Relaxed point defects in SiNMg (P-3m1)

Each is one defect in a periodic cell, named by the atoms that it adds and removes. Nearby atoms may have rearranged, and its site needn't be the most stable one. Unless it was free, the lattice is the bulk crystal's, which may come from another functional.

One N vacancy (Mg18N17Si18), relaxed in r2SCAN:
53
Lattice="5.5321 -3.194 -6.899 0 6.388 -6.899 5.5321 3.194 6.899" pbc="T T T"
Mg 5.532 1.044 -11.272
N 3.701 4.266 -9.2
N 7.363 4.266 -9.2
N 5.532 1.047 -9.102
Si 3.682 4.255 -7.422
Si 7.382 4.255 -7.422
Si 5.532 1.059 -7.347
Si 3.667 2.129 -6.41
Si 7.397 2.129 -6.41
Si 1.833 5.306 -6.41
Si 5.532 5.323 -6.427
Si 9.231 5.306 -6.41
Si 5.532 -1.065 -6.188
N 3.66 2.146 -4.652
N 7.404 2.146 -4.652
N 1.845 5.291 -4.652
N 5.532 5.323 -4.673
N 9.22 5.291 -4.652
Mg 1.826 1.075 -4.373
Mg 9.238 1.075 -4.373
Mg 5.532 1.229 -4.41
Mg 3.691 4.26 -4.386
Mg 7.373 4.26 -4.386
Mg 1.986 7.371 -4.41
Mg 5.532 7.449 -4.386
Mg 9.078 7.371 -4.41
Mg 3.664 2.136 -2.502
Mg 7.4 2.136 -2.502
Mg 1.838 5.299 -2.502
Mg 5.532 5.323 -2.52
Mg 9.227 5.299 -2.502
Mg 5.532 -1.065 -2.327
N 5.532 1.05 -2.301
N 3.693 4.262 -2.257
N 7.371 4.262 -2.257
N 5.532 7.447 -2.257
N 1.829 1.074 -2.203
N 9.236 1.074 -2.203
Si 5.532 1.072 -0.523
Si 3.699 4.265 -0.503
Si 7.365 4.265 -0.503
Si 5.532 7.439 -0.503
Si 1.839 1.068 -0.449
Si 9.225 1.068 -0.449
Si 3.698 2.148 0.489
Si 7.367 2.148 0.489
Si 5.532 5.323 0.512
N 3.716 2.145 2.247
N 7.348 2.145 2.247
N 5.532 5.323 2.271
Mg 3.706 2.147 4.397
Mg 7.359 2.147 4.397
Mg 5.532 5.323 4.425
